Relaxed structures: amorphous SiO2/HfO2 with an oxide layer of 75% Ba and 25% Zr

Each slab has the added oxide between SiO2 below and HfO2 above. Learned potentials melted, quenched and relaxed it. DFT then relaxed only its middle, for up to 12 steps.

A slab (Ba6Hf24O106Si24Zr2), relaxed in r2SCAN:
162
Lattice="10.5 0 0 0 10.5 0 0 0 30" pbc="T T F"
O 7.549 8.555 5.396
O 10.416 8.448 5.533
O 9.002 6.321 5.577
O 5.518 10.246 5.74
O 6.22 2.295 5.928
Si 8.935 7.883 5.937
O 3.552 1.296 6.037
O 8.865 1.651 6.121
O 2.268 9.375 6.149
O 2.024 6.709 6.19
O 0.997 1.225 6.266
O 0.493 4.634 6.336
Si 5.123 1.172 6.418
O 8.237 4.099 6.387
Si 1.264 8.144 6.436
Si 6.49 9.203 6.475
Si 7.66 2.62 6.64
Si 9.44 5.14 6.606
Si 2.34 0.419 6.672
Si 10.136 1.412 7.091
Si 1.809 5.321 7.056
O 5.609 8.139 7.33
O 3.163 4.462 7.358
O 8.773 8.165 7.546
O 7.305 10.165 7.523
O 9.89 0.076 7.969
O 0.75 8.021 7.986
O 5.156 1.197 8.056
O 10.246 2.674 8.119
O 9.471 5.821 8.083
O 7.465 2.416 8.244
Si 8.641 9.618 8.248
O 2.434 0.303 8.282
O 1.423 5.681 8.609
O 5.323 3.706 8.756
Si 4.047 4.688 8.75
O 4.529 6.225 8.762
Si 0.167 6.698 8.782
Si 5.025 7.752 8.806
Si 6.013 2.256 8.953
O 3.753 8.69 9.223
Si 2.964 10.014 9.58
Si 10.184 2.654 9.821
O 8.251 9.553 9.809
O 6.157 7.905 9.933
O 3.319 4.435 10.125
O 10.194 7.133 10.244
O 1.607 9.627 10.335
O 0.818 3.627 10.395
O 10.392 1.172 10.476
O 6.408 2.135 10.534
O 8.796 3.234 10.508
O 4.006 0.242 10.574
Si 7.17 8.835 10.804
Si 7.339 3.333 11.168
Si 2.228 3.893 11.176
Si 0.596 10.441 11.273
O 2.799 2.445 11.632
Si 9.669 7.665 11.716
O 8.025 7.809 11.707
O 6.283 9.901 11.65
O 6.628 4.543 11.788
O 10.123 9.286 11.843
Si 4.652 10.032 11.927
O 2.2 4.92 12.367
O 4.097 8.634 12.424
Ba 4.44 6.136 12.539
O 1.465 0.471 12.555
Si 2.746 1.479 12.932
O 10.209 6.832 12.931
O 4.186 0.652 13.058
O 8.455 3.23 14.043
Ba 0.41 4.002 14.073
Ba 0.985 8.777 14.186
O 2.457 2.199 14.296
O 3.599 6.642 14.986
O 9.185 8.685 15.005
Ba 8.325 6.231 15.382
Ba 4.753 9.197 15.631
O 9.607 1.064 15.782
Hf 8.325 2.694 15.902
Ba 4.226 3.235 15.865
O 6.922 0.809 16.248
O 2.077 4.785 16.238
Si 2.554 6.351 16.178
O 1.284 7.384 16.161
O 6.739 4.082 16.292
O 6.719 8.027 16.322
Zr 8.616 9.972 16.281
O 9.837 4.026 16.431
O 3.045 6.745 17.69
O 2.422 2.394 17.819
Hf 0.934 4.076 17.936
O 2.473 9.647 17.94
O 10.341 9.6 17.917
O 7.906 6.064 17.994
O 7.769 2.524 18.098
O 5.191 2.559 18.121
O 5.213 9.612 18.085
O 10.44 2.314 18.207
O 5.389 6.007 18.16
O 0.26 6.05 18.225
O 7.74 9.6 18.158
Hf 6.614 4.348 18.343
Hf 6.598 7.739 18.339
Zr 1.288 7.896 18.313
Hf 6.515 0.84 18.431
Hf 1.288 0.778 18.461
O 2.717 4.448 19.266
Hf 3.787 2.658 19.566
Hf 9.228 6.035 19.592
Hf 3.914 6.101 19.554
Hf 3.869 9.569 19.606
Hf 9.092 2.551 19.678
Hf 9.124 9.54 19.673
O 8.002 4.333 19.85
O 2.691 7.83 19.842
O 8.029 7.769 19.833
O 7.969 0.804 19.915
O 2.717 0.852 19.869
O 0.016 4.214 19.968
O 5.247 7.845 20.016
O 0.024 7.892 20.021
O 0.04 0.675 20.097
O 5.229 0.804 20.061
O 5.192 4.286 20.061
O 4.104 2.555 21.732
O 9.356 2.558 21.722
O 4.106 6.052 21.731
O 9.357 6.051 21.722
O 4.109 9.552 21.73
O 9.36 9.55 21.722
O 1.384 2.546 21.924
O 6.631 2.551 21.927
O 1.384 6.046 21.926
O 6.633 6.049 21.927
O 1.387 9.547 21.921
O 6.634 9.549 21.923
Hf 0.274 0.796 22.206
Hf 5.521 0.799 22.215
Hf 0.271 4.297 22.209
Hf 5.519 4.301 22.217
Hf 0.274 7.796 22.206
Hf 5.522 7.8 22.215
Hf 2.855 2.546 23.316
Hf 8.109 2.55 23.309
Hf 2.856 6.046 23.316
Hf 8.11 6.048 23.311
Hf 2.857 9.546 23.313
Hf 8.11 9.548 23.307
O 1.71 0.794 23.737
O 4.152 0.799 23.687
O 6.965 0.799 23.737
O 9.404 0.802 23.676
O 1.709 4.294 23.739
O 4.15 4.301 23.69
O 6.962 4.299 23.74
O 9.403 4.302 23.683
O 1.71 7.798 23.737
O 4.152 7.798 23.687
O 6.964 7.801 23.738
O 9.404 7.798 23.678

A slab (Ba6Hf24O106Si24Zr2), relaxed in r2SCAN:
162
Lattice="10.5 0 0 0 10.5 0 0 0 30" pbc="T T F"
O 5.884 4.93 5.447
O 6.747 2.186 5.533
O 7.482 9.965 5.599
O 4.007 6.961 5.732
O 6.456 7.503 5.745
O 4.28 2.982 5.896
O 2.08 8.963 5.94
O 2.395 1.121 6.015
Si 5.82 3.424 6.103
O 1.711 3.65 6.099
O 1.597 6.34 6.069
Si 5.43 6.338 6.175
Si 7.099 0.85 6.4
Si 2.645 7.499 6.421
Si 7.484 8.54 6.411
Si 2.865 2.581 6.536
O 9.919 5.189 6.519
O 8.898 7.745 6.458
Si 1.023 4.974 6.71
Si 1.762 10.338 6.77
O 0.201 0.15 7.099
O 5.765 0.5 7.299
Si 9.241 6.435 7.348
O 8.332 1.097 7.42
O 6.34 3.605 7.644
O 5.428 6.012 7.79
O 7.943 5.783 8.039
O 2.886 7.628 8.026
O 7.07 8.876 7.959
O 3.097 2.569 8.136
Si 9.657 0.679 8.23
O 2.472 10.2 8.214
O 1.308 4.886 8.312
Si 6.574 5.019 8.427
O 10.321 6.966 8.469
Si 6.027 9.979 8.55
Si 3.154 8.936 8.948
O 10.076 2.051 9.024
O 4.735 9.194 9.078
O 9.57 9.983 9.331
Si 0.576 5.856 9.382
Si 3.185 2.857 9.709
O 6.753 0.085 9.833
O 3.741 4.346 10.01
O 6.28 4.939 10.008
O 9.973 5.084 10.225
O 1.742 2.724 10.439
O 1.616 6.541 10.372
O 2.579 8.907 10.447
O 4.215 1.834 10.477
Si 0.222 2.192 10.528
Si 9.88 9.913 10.925
Si 4.967 4.818 10.963
O 0.329 0.707 11.242
Si 1.634 7.877 11.251
O 0.163 8.574 11.416
Si 6.917 10.443 11.441
O 9.909 3.039 11.643
O 8.483 10.057 11.726
O 6.599 1.518 11.828
Si 9.695 4.752 11.807
O 4.583 6.175 11.753
Si 5.046 2.042 11.881
O 5.212 3.655 12.093
O 8.181 5.029 12.202
O 5.95 9.483 12.246
O 2.325 7.501 12.649
O 0.242 5.267 12.867
O 4.337 1.312 13.114
Si 3.689 6.66 13.065
Ba 7.272 7.049 13.641
Ba 8.017 2.885 13.686
Ba 1.781 1.717 13.862
O 3.214 5.402 13.933
O 4.612 7.713 13.851
Zr 4.594 9.791 13.957
O 2.764 10.024 14.452
O 7.407 0.49 14.655
O 9.162 8.851 14.729
Ba 0.357 6.751 14.901
O 9.976 1.023 14.989
O 8.505 5.309 15.19
Si 8.835 10.347 15.193
O 5.63 5.459 15.643
O 5.269 9.915 15.79
Hf 3.702 4.991 15.861
O 2.642 3.238 16.089
O 7.194 2.821 16.185
Zr 6.404 0.943 16.531
Hf 7.259 4.775 16.618
O 2.589 6.393 16.564
O 8.366 10.385 16.842
Ba 10.238 2.818 17.039
O 4.535 1.529 17.29
Ba 3.063 9.611 17.298
O 8.923 4.804 17.846
O 4.081 4.604 18.009
Hf 3.166 2.744 18.07
O 1.609 1.312 18.366
O 4.3 7.693 18.381
O 1.643 4.349 18.488
O 1.379 7.728 18.504
O 6.821 0.831 18.558
O 6.555 4.591 18.588
Hf 2.913 6.303 18.656
O 7.091 8.05 18.659
Hf 8.026 9.711 18.832
O 9.887 9.71 19.592
Hf 8.264 4.631 19.718
O 9.73 3.098 19.778
O 4.377 2.587 19.855
O 4.658 9.795 19.949
Hf 5.53 7.882 19.955
Hf 0.762 0.837 20.138
Hf 5.345 4.401 20.145
O 9.784 6.039 20.121
Hf 0.387 7.811 20.141
Hf 5.623 0.957 20.182
Hf 0.726 4.377 20.2
O 4.361 6.13 20.28
O 6.976 2.976 20.629
O 1.787 6.243 20.583
O 1.712 9.718 20.628
O 1.72 2.637 20.686
O 6.978 6.025 20.654
O 7.148 9.879 20.651
O 0.565 0.981 22.267
O 5.816 0.979 22.269
O 0.561 4.469 22.277
O 5.812 4.468 22.271
O 0.563 7.967 22.267
O 5.814 7.969 22.265
O 3.089 0.972 22.458
O 8.339 0.975 22.465
O 3.086 4.467 22.471
O 8.337 4.472 22.474
O 3.085 7.965 22.455
O 8.336 7.973 22.462
Hf 1.974 9.719 22.744
Hf 1.969 2.719 22.757
Hf 7.221 2.722 22.759
Hf 1.969 6.216 22.756
Hf 7.221 6.221 22.754
Hf 7.224 9.723 22.752
Hf 4.555 0.968 23.848
Hf 4.554 7.966 23.844
Hf 9.805 7.972 23.849
Hf 9.809 0.972 23.852
Hf 4.557 4.466 23.854
Hf 9.805 4.471 23.86
O 0.597 2.718 24.231
O 5.845 2.72 24.228
O 0.596 6.223 24.228
O 5.845 6.22 24.22
O 0.597 9.723 24.211
O 5.845 9.72 24.216
O 3.406 2.714 24.283
O 8.657 2.721 24.288
O 3.407 6.221 24.28
O 8.655 6.226 24.282
O 3.406 9.716 24.269
O 8.658 9.722 24.28

A slab (Ba6Hf24O106Si24Zr2), relaxed in r2SCAN:
162
Lattice="10.5 0 0 0 10.5 0 0 0 30" pbc="T T F"
O 0.84 8.941 5.455
O 9.098 7.178 5.697
O 3.725 9.862 5.718
O 5.346 7.885 5.774
O 6.382 10.398 5.909
O 1.665 0.791 6.022
O 8.989 4.465 5.959
O 8.192 1.866 6.114
O 2.261 3.598 6.186
O 4.191 5.452 6.15
O 6.791 5.821 6.175
Si 9.937 8.491 6.234
Si 2.143 9.735 6.159
Si 5.168 9.394 6.342
O 8.937 9.77 6.323
Si 8.383 5.905 6.444
Si 7.77 0.373 6.622
Si 5.375 6.476 6.572
Si 1.586 2.216 6.784
Si 9.028 3.075 6.811
O 0.037 2.566 6.99
Si 2.922 4.879 6.978
O 1.899 6.135 7.217
O 2.336 8.826 7.52
O 10.449 7.977 7.688
Si 1.474 7.513 7.997
O 5.347 9.317 7.97
O 8.534 5.994 8.069
O 7.542 0.557 8.218
O 2.355 1.893 8.17
O 5.153 6.781 8.169
O 8.458 3.424 8.309
O 3.437 4.273 8.409
Si 5.214 8.133 9.085
Si 2.932 2.97 9.224
Si 8.52 4.809 9.179
O 1.766 7.091 9.528
Si 8.277 0.788 9.645
O 9.657 10.415 9.573
O 7.085 4.791 9.945
O 3.915 8.412 9.972
O 1.765 3.741 10.146
O 9.793 4.867 10.125
O 3.971 2.193 10.183
O 6.385 7.93 10.203
O 1.518 9.434 10.236
O 8.864 2.158 10.425
Si 2.446 8.152 10.554
Si 0.37 10.426 10.652
O 7.172 0.662 10.899
O 1.132 1.307 10.974
Si 0.647 4.612 11.022
Si 6.485 4.613 11.418
O 4.956 4.085 11.597
Si 7.861 1.962 11.716
Si 4.32 2.544 11.736
O 0.941 5.926 11.809
Si 6.498 7.664 11.829
O 10.188 9.968 12.066
O 7.364 3.445 12.19
O 0.3 3.482 12.209
O 6.639 6.031 12.16
O 2.541 7.981 12.154
Si 1.312 2.244 12.281
O 7.681 8.428 12.527
O 5.301 1.682 12.626
O 2.871 2.616 12.566
O 5.107 8.117 12.568
O 8.586 1.395 13.082
Ba 9.925 7.344 13.186
Si 9.889 0.416 13.348
Si 3.7 7.679 13.309
O 0.739 1.347 13.562
O 3.737 6.179 13.867
Ba 6.085 10.134 14.136
O 3.436 8.721 14.536
Ba 5.067 3.986 14.598
O 9.612 9.978 14.568
O 9.445 5.781 15.27
Ba 8.812 3.2 15.673
Ba 2.366 0.258 15.848
O 7.559 8.489 15.901
O 4.644 1.439 16.083
Ba 2.573 6.533 16.109
O 7.372 0.997 16.286
O 6.892 5.132 16.375
Zr 8.263 6.702 16.497
Zr 8.815 10.059 16.486
O 10.332 1.216 16.626
O 10.163 8.343 16.736
O 4.148 4.597 16.753
Hf 5.61 1.184 17.719
Hf 5.519 5.03 18.033
O 4.262 9.939 18.067
O 4.22 6.888 18.194
O 6.365 3.072 18.29
O 9.344 3.299 18.282
O 9.358 6.354 18.281
O 6.793 6.849 18.304
O 6.827 9.996 18.328
O 1.5 10.133 18.336
O 1.429 3.206 18.427
O 1.409 6.566 18.464
O 9.473 10.164 18.465
Hf 0.14 1.484 18.607
Hf 0.19 8.387 18.678
Hf 5.456 8.433 18.773
Hf 0.125 4.839 18.939
O 3.98 1.593 19.293
O 3.986 4.775 19.621
Hf 7.861 3.117 19.837
Hf 2.924 10.214 19.76
Hf 2.854 3.134 19.891
Hf 2.925 6.643 19.859
Hf 8.055 6.578 19.936
O 9.226 8.301 20.049
Hf 8.054 10.206 19.95
O 9.223 1.493 20.057
O 6.725 4.919 20.225
O 4.037 8.452 20.195
O 1.565 1.359 20.322
O 6.758 1.36 20.345
O 9.259 4.856 20.337
O 1.555 8.4 20.298
O 1.54 4.912 20.412
O 6.733 8.391 20.392
O 2.664 3.137 22.008
O 7.912 3.148 22
O 2.666 6.643 22.007
O 7.916 6.634 22
O 2.662 10.14 22.008
O 7.91 10.136 21.999
O 0.138 3.142 22.194
O 5.386 3.142 22.195
O 0.141 6.643 22.199
O 5.389 6.64 22.192
O 0.136 10.142 22.194
O 5.385 10.142 22.195
Hf 1.255 1.391 22.49
Hf 6.502 1.391 22.483
Hf 1.258 4.891 22.49
Hf 6.509 4.891 22.485
Hf 1.257 8.392 22.492
Hf 6.504 8.391 22.482
Hf 3.923 3.139 23.59
Hf 9.171 3.141 23.584
Hf 3.926 6.639 23.588
Hf 9.17 6.638 23.586
Hf 3.92 10.139 23.591
Hf 9.169 10.139 23.583
O 7.879 1.392 23.948
O 2.629 1.39 23.962
O 5.072 1.391 24.015
O 10.319 1.39 24.012
O 2.635 4.892 23.96
O 5.076 4.89 24.013
O 7.882 4.893 23.961
O 10.323 4.889 24.014
O 2.632 8.392 23.963
O 5.074 8.389 24.011
O 7.88 8.388 23.952
O 10.321 8.392 24.015

A slab (Ba6Hf24O106Si24Zr2), relaxed in r2SCAN:
162
Lattice="10.5 0 0 0 10.5 0 0 0 30" pbc="T T F"
O 9.739 0.756 5.353
O 1.187 9.284 5.483
O 9.006 8.667 5.681
O 8.738 3.546 5.78
O 8.251 6.157 5.765
Si 10.173 9.781 5.939
O 2.245 6.961 6.14
O 3.973 8.956 6.082
O 6.047 0.08 6.198
Si 9.345 2.083 6.264
O 5.645 2.652 6.29
O 3.972 4.904 6.289
O 6.487 8.022 6.351
Si 2.411 8.58 6.355
Si 8.047 7.609 6.478
Si 8.325 4.835 6.702
O 3.032 2.526 6.807
Si 5.438 9.182 6.758
O 0.265 2.458 6.93
Si 4.377 3.445 6.921
Si 6.451 1.424 7.002
O 8.058 1.578 7.124
Si 2.793 5.747 7.068
O 1.712 4.614 7.54
O 6.914 4.845 7.548
Si 1.647 2.975 7.562
O 10.213 9.863 7.56
O 9.506 5.06 7.814
O 2.159 9.079 7.891
O 8.411 7.379 8.087
O 3.34 6.514 8.381
O 5.422 9.258 8.401
O 5.941 1.275 8.535
O 4.755 3.789 8.482
O 0.404 7.352 8.484
Si 0.667 8.96 8.504
Si 9.608 6.411 8.713
Si 6.05 4.673 8.929
O 1.731 2.239 8.991
O 5.726 6.199 9.353
Si 5.958 10.427 9.425
O 7.638 10.214 9.637
O 8.97 2.143 9.836
Si 4.139 6.364 9.767
O 0.175 9.5 9.938
O 6.879 3.953 10.084
O 9.223 6.117 10.274
Si 8.469 0.74 10.582
Si 1.735 2.581 10.587
O 3.968 5.058 10.68
O 4.163 7.699 10.658
Si 7.981 3.051 10.798
O 1.11 4.112 10.777
O 5.406 10.237 10.874
Ba 6.944 7.954 10.988
O 2.298 9.562 10.952
O 1.838 6.804 11.095
O 0.998 1.343 11.299
O 3.206 2.699 11.32
Si 0.722 10.195 11.37
O 7.394 1.692 11.527
Si 2.791 8.133 11.465
O 9.402 0.028 11.656
Si 1.399 5.389 11.805
O 8.759 3.968 11.86
Si 9.069 5.593 11.875
Si 3.792 4.096 11.998
O 0.02 5.696 12.581
O 7.936 6.4 12.6
O 2.562 4.846 12.795
O 5.015 3.787 12.924
O 0.768 9.591 12.909
Ba 4.906 1.061 13.041
O 3.101 8.203 13.026
Si 2.083 9.218 13.931
Ba 9.02 1.608 14.048
O 2.909 0.066 14.186
O 6.523 1.965 14.978
O 1.488 8.348 15.093
Ba 6.083 4.46 15.263
O 0.285 2.079 15.65
Ba 9.956 8.39 16.204
O 8.371 0.38 16.409
Ba 2.823 1.386 16.465
Zr 6.519 1.556 16.989
O 5.031 3.17 17.035
O 5.071 0.097 17.11
Hf 9.872 1.445 17.218
O 8.28 2.98 17.169
O 0.831 10.302 17.228
O 6.544 5.3 18.579
O 3.014 0.217 18.837
O 6.823 0.27 18.842
O 10.385 2.72 18.802
O 10.09 5.288 18.776
O 2.997 5.367 18.753
O 9.936 8.178 18.825
O 3.067 8.252 18.805
O 2.926 2.867 18.879
O 6.569 8.227 18.862
Hf 4.806 9.58 18.913
O 9.762 0.228 19
O 6.499 2.773 18.963
Hf 4.744 4.059 19
Zr 8.224 4.151 18.971
Hf 1.338 9.541 19.089
Hf 1.335 4.256 19.304
Hf 8.253 9.447 19.438
Hf 6.485 6.768 20.3
Hf 10.033 6.769 20.348
Hf 3.094 6.863 20.305
Hf 3.05 1.549 20.412
O 4.809 5.635 20.446
O 4.838 0.394 20.489
Hf 6.564 1.502 20.497
Hf 10.037 1.558 20.504
O 8.245 5.683 20.468
O 1.269 0.433 20.596
O 8.362 2.951 20.717
O 1.305 5.7 20.673
O 4.74 2.943 20.801
O 1.26 8.199 20.766
O 4.789 8.171 20.791
O 8.259 0.361 20.939
O 1.284 2.969 20.913
O 8.294 8.129 20.913
O 3.041 1.799 22.525
O 6.529 1.797 22.528
O 10.017 1.799 22.522
O 6.541 7.048 22.523
O 10.031 7.049 22.52
O 3.051 7.051 22.518
O 3.039 4.326 22.721
O 6.535 4.327 22.726
O 10.034 4.324 22.72
O 3.037 9.578 22.712
O 6.535 9.578 22.72
O 10.032 9.577 22.713
Hf 1.284 3.218 23.005
Hf 4.787 3.213 23.014
Hf 8.281 3.212 23.011
Hf 1.286 8.468 22.998
Hf 4.787 8.464 23.002
Hf 8.283 8.463 23.004
Hf 3.033 0.549 24.106
Hf 6.531 0.55 24.113
Hf 10.028 0.55 24.105
Hf 3.042 5.804 24.106
Hf 6.54 5.804 24.113
Hf 10.037 5.802 24.107
O 1.276 1.848 24.472
O 4.781 1.846 24.491
O 8.275 1.847 24.489
O 1.288 4.662 24.529
O 4.787 4.658 24.538
O 8.29 4.656 24.535
O 1.292 7.102 24.47
O 4.792 7.1 24.481
O 8.288 7.099 24.483
O 1.282 9.909 24.523
O 4.779 9.904 24.529
O 8.284 9.904 24.531

A slab (Ba6Hf24O106Si24Zr2), relaxed in r2SCAN:
162
Lattice="10.5 0 0 0 10.5 0 0 0 30" pbc="T T F"
O 8.508 2.124 5.522
O 8 7.351 5.533
O 0.157 7.94 5.489
O 2.84 7.321 5.572
O 0.565 1.267 5.676
O 5.411 6.386 5.737
O 2.162 9.77 5.686
O 5.884 2.443 5.761
O 3.276 1.653 5.893
O 7.429 4.682 5.89
O 9.048 9.944 5.888
Si 1.643 8.293 6.069
Si 9.2 8.319 6.139
Si 9.534 1 6.155
Si 7.337 3.072 6.196
Si 6.974 6.236 6.208
Si 1.981 0.748 6.302
Si 3.934 6.487 6.431
Si 4.66 1.943 6.711
O 3.195 5.057 6.656
O 4.979 0.571 7.527
O 9.196 7.953 7.742
O 1.437 8.235 7.666
O 9.583 1.3 7.758
O 7.467 2.858 7.803
O 4.41 3.12 7.801
O 7.012 6.582 7.81
O 1.915 0.639 7.947
Si 3.121 4.091 7.944
O 4.149 7.168 7.873
O 1.792 3.168 8.076
O 7.395 0.229 8.373
Si 8.22 1.629 8.562
Si 5.835 0.018 8.78
Si 8.152 7.243 8.77
Si 1.863 1.843 9.039
O 5.323 9.058 9.182
Si 4.406 7.742 9.316
Si 1.435 8.226 9.279
O 3.315 4.876 9.381
O 8.562 6.003 9.732
O 7.723 8.423 9.778
O 5.722 1.09 9.942
O 0.736 6.899 9.913
O 2.966 8.251 9.899
O 3.192 1.769 9.98
O 0.613 9.473 9.966
O 8.394 2.118 10.073
O 0.704 1.948 10.164
O 5.077 6.543 10.195
O 5.155 3.513 10.493
Si 4.467 5.019 10.568
Si 4.629 1.989 10.682
Si 8.391 5.795 11.337
Si 7.662 8.636 11.38
Si 0.739 6.622 11.54
Si 0.161 9.496 11.539
Si 8.234 2.698 11.568
O 7.829 4.293 11.634
Si 0.654 1.975 11.801
O 9.062 9.369 11.8
O 6.48 9.651 11.811
O 9.852 5.923 11.998
O 7.547 7.087 11.955
O 1.949 5.809 12.071
O 4.711 1.277 12.164
O 4.399 5.149 12.157
O 0.838 8.167 12.205
O 0.676 0.362 12.253
O 9.691 2.537 12.265
O 7.254 1.737 12.427
O 1.751 2.775 12.618
Si 6.117 0.553 12.706
Ba 3.533 7.849 13.224
Zr 2.999 4.415 13.439
O 6.119 0.074 14.197
O 3.064 5.903 14.627
O 3.725 3.236 14.774
Ba 2.122 1.314 15.031
O 2.787 9.315 15.067
Ba 8.743 0.806 15.196
O 0.283 10.237 16.485
O 10.295 2.402 16.605
Ba 5.346 9.534 16.564
Ba 4.386 4.855 16.739
Ba 9.215 4.866 16.779
Hf 1.828 8.872 16.755
O 7.172 0.957 16.947
O 0.413 7.42 17.022
O 3.438 7.467 17.162
O 6.851 6.224 17.285
O 2.603 0.48 17.497
Hf 0.254 1.095 18.078
O 2.33 3.328 18.424
O 8.085 3.491 18.532
O 5.174 0.376 18.668
Hf 7.022 1.676 18.744
O 5.233 2.925 18.751
O 8.528 8.443 18.754
O 2.001 8.618 18.858
Hf 3.472 1.609 19.003
Hf 7.137 6.999 19.039
Zr 0.02 7.542 18.98
O 5.356 8.107 18.972
Hf 3.444 7.204 19.14
O 8.991 1.082 19.164
O 9.174 5.949 19.207
O 0.045 9.803 19.177
O 4.078 5.365 19.509
O 1.558 6.114 19.537
O 1.479 1.254 19.775
Hf 1.876 4.212 20.128
Hf 8.608 4.267 20.274
O 6.845 5.492 20.344
Hf 8.725 9.766 20.301
O 6.988 0.327 20.374
Hf 5.338 4.105 20.405
Hf 5.33 9.649 20.37
Hf 1.759 9.844 20.465
O 3.598 0.295 20.579
O 0.021 3.59 20.622
O 7.046 2.98 20.869
O 3.523 3.094 20.851
O 3.516 8.304 20.88
O 7.087 8.358 20.882
O 0.03 8.367 20.952
O 1.786 4.289 22.512
O 5.283 4.296 22.509
O 8.785 4.29 22.507
O 1.787 9.537 22.511
O 5.284 9.545 22.507
O 8.781 9.54 22.508
O 1.784 1.76 22.703
O 5.283 1.768 22.701
O 8.785 1.763 22.703
O 1.784 7.01 22.705
O 5.284 7.018 22.708
O 8.784 7.013 22.698
Hf 0.035 2.877 22.993
Hf 3.533 2.88 22.993
Hf 7.035 2.881 22.99
Hf 0.035 8.126 22.99
Hf 3.532 8.129 22.995
Hf 7.035 8.131 22.991
Hf 1.783 0.291 24.095
Hf 5.283 0.294 24.091
Hf 8.783 0.292 24.093
Hf 1.783 5.54 24.096
Hf 5.283 5.544 24.096
Hf 8.783 5.543 24.09
O 0.034 1.438 24.522
O 3.533 1.44 24.519
O 7.033 1.442 24.517
O 0.034 4.247 24.464
O 3.535 4.248 24.468
O 7.034 4.249 24.464
O 0.031 6.689 24.519
O 3.532 6.69 24.523
O 7.037 6.691 24.518
O 0.032 9.496 24.462
O 3.535 9.498 24.468
O 7.034 9.499 24.466

A slab (Ba6Hf24O106Si24Zr2), relaxed in r2SCAN:
162
Lattice="10.5 0 0 0 10.5 0 0 0 30" pbc="T T F"
O 2.934 7.616 5.262
O 2.021 5.082 5.415
O 2.283 10.496 5.63
O 10.009 3.853 5.78
O 4.697 5.555 5.82
Si 3.159 6.142 5.945
O 1.854 2.555 6.035
O 7.084 4.106 6.036
Si 2.674 8.983 6.143
Si 1.091 3.98 6.213
O 6.705 0.15 6.394
Si 2.622 1.268 6.613
O 4.266 1.364 6.601
Si 8.585 3.684 6.627
O 9.384 10.019 6.59
Si 6.032 5.204 6.71
O 4.204 9.258 6.721
Si 5.177 0.056 7
O 8.49 2.088 6.971
O 6.965 6.523 6.963
O 1.292 8.655 6.975
Si 8.154 0.487 7.121
O 9.471 7.399 7.193
Si 10.236 8.835 7.386
O 2.877 6.383 7.533
O 1.141 4.42 7.78
O 8.774 4.814 7.807
Si 8.352 6.4 7.826
O 2.164 1.002 8.173
O 5.543 4.683 8.183
Si 2.068 5.465 8.596
O 5.476 10.496 8.563
O 8.065 0.122 8.699
O 10.206 9.215 8.967
O 8.066 6.746 9.342
O 4.99 2.518 9.409
O 3.166 4.544 9.407
O 2.442 9.182 9.44
Si 4.752 4.114 9.458
O 1.355 6.595 9.528
Si 2.308 0.326 9.687
Si 5.178 0.973 9.814
Si 7.989 0.939 10.105
O 8.254 2.474 10.099
Si 1.927 7.931 10.323
O 3.772 0.57 10.482
Si 9.871 9.252 10.56
O 1.256 0.877 10.726
O 6.469 0.661 10.777
O 5.346 4.653 10.847
Si 8.378 6.644 10.912
O 9.106 0.122 11.02
O 8.799 8.209 11.236
O 0.726 8.593 11.232
O 3.043 7.324 11.302
O 9.396 5.583 11.48
O 6.893 6.668 11.624
Ba 9.998 2.952 11.677
Si 5.924 5.458 12.114
O 4.749 6.18 12.937
Si 3.599 7.367 12.855
Ba 6.743 9.145 12.946
O 6.729 4.473 13.089
Ba 2.724 0.603 13.241
O 4.169 8.833 13.177
Ba 0.073 7.106 13.545
O 9.824 1.137 13.944
O 2.532 6.83 13.913
O 8.938 3.597 14.142
O 0.994 9.53 14.126
Si 7.738 4.661 14.373
O 4.289 2.452 14.533
O 8.243 6.186 14.513
O 8.912 9.104 14.54
Si 10.149 10.194 14.687
Ba 2.879 4.507 15.103
O 6.287 8.168 15.383
O 1.493 2.135 15.457
Zr 10.029 2.497 15.56
O 6.9 4.233 15.726
O 0.215 4.47 15.861
Hf 8.047 7.724 15.937
Si 4.473 1.876 16.005
O 3.727 0.443 16.12
Ba 3.77 8.346 16.062
O 10.322 0.199 16.276
O 10.362 7.553 16.339
O 6.022 1.845 16.5
Si 7.005 3.087 16.869
O 8.51 2.424 16.952
O 2.338 6.146 16.968
Zr 1.914 0.99 17.178
O 3.655 2.764 17.19
Hf 0.186 5.733 17.324
O 8.324 9.258 17.311
O 1.808 9.537 17.349
O 8.461 6.349 17.45
Hf 10.47 9.006 17.75
O 0.311 1.958 18.361
O 6.884 3.565 18.396
O 4.064 7.871 18.739
O 1.688 4.479 18.78
O 0.819 7.234 18.764
O 9.572 4.669 18.933
Hf 2.927 6.314 18.881
O 2.58 1.189 19.129
Hf 7.67 9.603 19.134
Hf 8.602 2.629 19.199
Hf 3.352 3.137 19.229
O 6.657 7.781 19.302
O 8.948 0.598 19.417
Hf 8.172 6.415 19.433
O 4.272 4.937 19.55
O 9.14 8.284 19.628
O 0.634 9.729 19.793
O 5.985 10.33 20.069
Hf 0.685 1.17 20.21
Hf 0.521 4.561 20.474
Hf 4.967 8.462 20.472
O 7.393 2.182 20.73
O 1.976 6.285 20.738
Hf 0.523 7.934 20.666
O 1.922 2.957 20.759
O 4.534 2.718 20.864
O 9.89 2.862 20.854
O 7.297 5.431 20.928
O 3.031 9.044 20.919
O 9.764 6.245 20.975
Hf 5.553 4.676 21.65
Hf 5.719 1.23 21.687
O 4.696 6.778 21.695
O 7.165 8.106 22.03
O 1.571 0.82 22.325
O 5.098 9.512 22.326
O 9.582 0.795 22.448
O 1.206 4.676 22.45
O 1.425 7.936 22.465
Hf 2.783 2.684 22.587
Hf 8.388 2.541 22.739
O 6.399 3.25 22.71
O 3.831 4.502 22.739
Hf 8.421 6.364 22.704
O 9.468 8.154 22.702
Hf 2.725 6.297 22.764
Hf 3.014 9.721 22.773
O 9.077 4.46 22.944
O 4.01 1.145 23.011
O 7.081 0.957 23.108
Hf 8.084 9.663 23.11
O 6.512 5.876 23.484
Hf 5.639 7.74 23.563
O 3.644 7.887 23.825
Hf 0.39 0.893 24.038
Hf 0.214 4.509 24.144
O 1.602 2.725 24.25
Hf 0.328 8.047 24.163
O 9.598 2.543 24.431
O 1.683 9.772 24.403
O 1.594 6.151 24.473
O 9.618 6.334 24.485
O 6.914 8.867 24.515
O 9.656 9.804 24.588
